Relaxed crystal structures

PdBr4 (P2/c), relaxed in rev-vdW-DF2:
{"group": "P2/c", "cell": {"a": 6.027, "b": 7.283, "c": 6.374, "beta": 107.3}, "sites": [["Pd", "2e", 0, 0.1255, 0.25], ["Br", "4g", 0.2417, 0.1252, 0.991], ["Br", "4g", 0.2618, 0.3636, 0.47]]}

Cs2PdBr6 (Fm-3m), relaxed in rev-vdW-DF2:
{"group": "Fm-3m", "cell": {"a": 10.586}, "sites": [["Pd", "4a", 0, 0, 0], ["Cs", "8c", 0.25, 0.25, 0.25], ["Br", "24e", 0.2369, 0, 0]]}

K2PdBr6 (Fm-3m), relaxed in rev-vdW-DF2:
{"group": "Fm-3m", "cell": {"a": 10.223}, "sites": [["Pd", "4a", 0, 0, 0], ["K", "8c", 0.25, 0.25, 0.25], ["Br", "24e", 0.2438, 0, 0]]}

CaPdBr6 (R-3), relaxed in rev-vdW-DF2:
{"group": "R-3", "cell": {"a": 6.503, "c": 18.434}, "sites": [["Pd", "3a", 0, 0, 0], ["Ca", "3b", 0, 0, 0.5], ["Br", "18f", 0.3343, 0.2937, 0.0778]]}

PdP2Br6 (R-3), relaxed in rev-vdW-DF2:
{"group": "R-3", "cell": {"a": 9.493, "c": 9.941}, "sites": [["Pd", "3a", 0, 0, 0], ["P", "6c", 0, 0, 0.2281], ["Br", "18f", 0.2361, 0.1772, 0.3281]]}

Na2PdBr6 (P-31m), relaxed in rev-vdW-DF2:
{"group": "P-31m", "cell": {"a": 6.725, "c": 6.395}, "sites": [["Pd", "1a", 0, 0, 0], ["Na", "2d", "1/3", "2/3", 0.5], ["Br", "6k", 0.3106, 0, 0.2167]]}

Na2PdBr6 (P-31m), relaxed in rev-vdW-DF2:
{"group": "P-31m", "cell": {"a": 7.016, "c": 6.344}, "sites": [["Pd", "1a", 0, 0, 0], ["Na", "2c", "1/3", "2/3", 0], ["Br", "6k", 0.2879, 0, 0.2348]]}

Cs2PdBr6 (P-3m1), relaxed in rev-vdW-DF2:
{"group": "P-3m1", "cell": {"a": 7.395, "c": 6.314}, "sites": [["Pd", "1a", 0, 0, 0], ["Cs", "2d", "1/3", "2/3", 0.7475], ["Br", "6i", 0.1614, -0.1614, 0.2246]]}

PdP2Br4 (Immm), relaxed in rev-vdW-DF2:
{"group": "Immm", "cell": {"a": 17.785, "b": 7.248, "c": 3.799}, "sites": [["Pd", "2c", 0, 0, 0.5], ["P", "4e", 0.0786, 0, 0], ["Br", "8n", 0.1558, 0.2437, 0]]}

PdSe2Br6 (C2/m), relaxed in rev-vdW-DF2:
{"group": "C2/m", "cell": {"a": 8.23, "b": 7.366, "c": 9.952, "beta": 102.96}, "sites": [["Pd", "2a", 0, 0, 0], ["Se", "4i", 0.059, 0, 0.7756], ["Br", "4i", 0.3057, 0, 0.0406], ["Br", "8j", 0.8966, 0.2474, 0.6604]]}

Cs2PdBr6 (P-3m1), relaxed in r2SCAN+rVV10:
{"group": "P-3m1", "cell": {"a": 7.383, "c": 6.296}, "sites": [["Pd", "1a", 0, 0, 0], ["Cs", "2d", "1/3", "2/3", 0.7442], ["Br", "6i", 0.1606, -0.1606, 0.2239]]}

Li2PdBr6 (P-31m), relaxed in rev-vdW-DF2:
{"group": "P-31m", "cell": {"a": 6.496, "c": 6.255}, "sites": [["Pd", "1a", 0, 0, 0], ["Li", "2c", "1/3", "2/3", 0], ["Br", "6k", 0.313, 0, 0.2341]]}

BaPdBr6 (P312), relaxed in rev-vdW-DF2:
{"group": "P312", "cell": {"a": 7.3, "c": 6.478}, "sites": [["Pd", "1a", 0, 0, 0], ["Ba", "1c", "1/3", "2/3", 0], ["Br", "6l", 0.2856, 0.024, 0.2345]]}

BaBr2 (Pnma), relaxed in rev-vdW-DF2:
{"group": "Pnma", "cell": {"a": 8.231, "b": 4.931, "c": 9.925}, "sites": [["Ba", "4c", 0.2482, 0.25, 0.1192], ["Br", "4c", 0.1435, 0.25, 0.4305], ["Br", "4c", 0.0289, 0.25, 0.8297]]}

BaPdBr6 (R-3), relaxed in rev-vdW-DF2:
{"group": "R-3", "cell": {"a": 9.795, "c": 8.339}, "sites": [["Pd", "3a", 0, 0, 0], ["Ba", "3b", 0, 0, 0.5], ["Br", "18f", 0.1682, 0.2289, 0.1795]]}
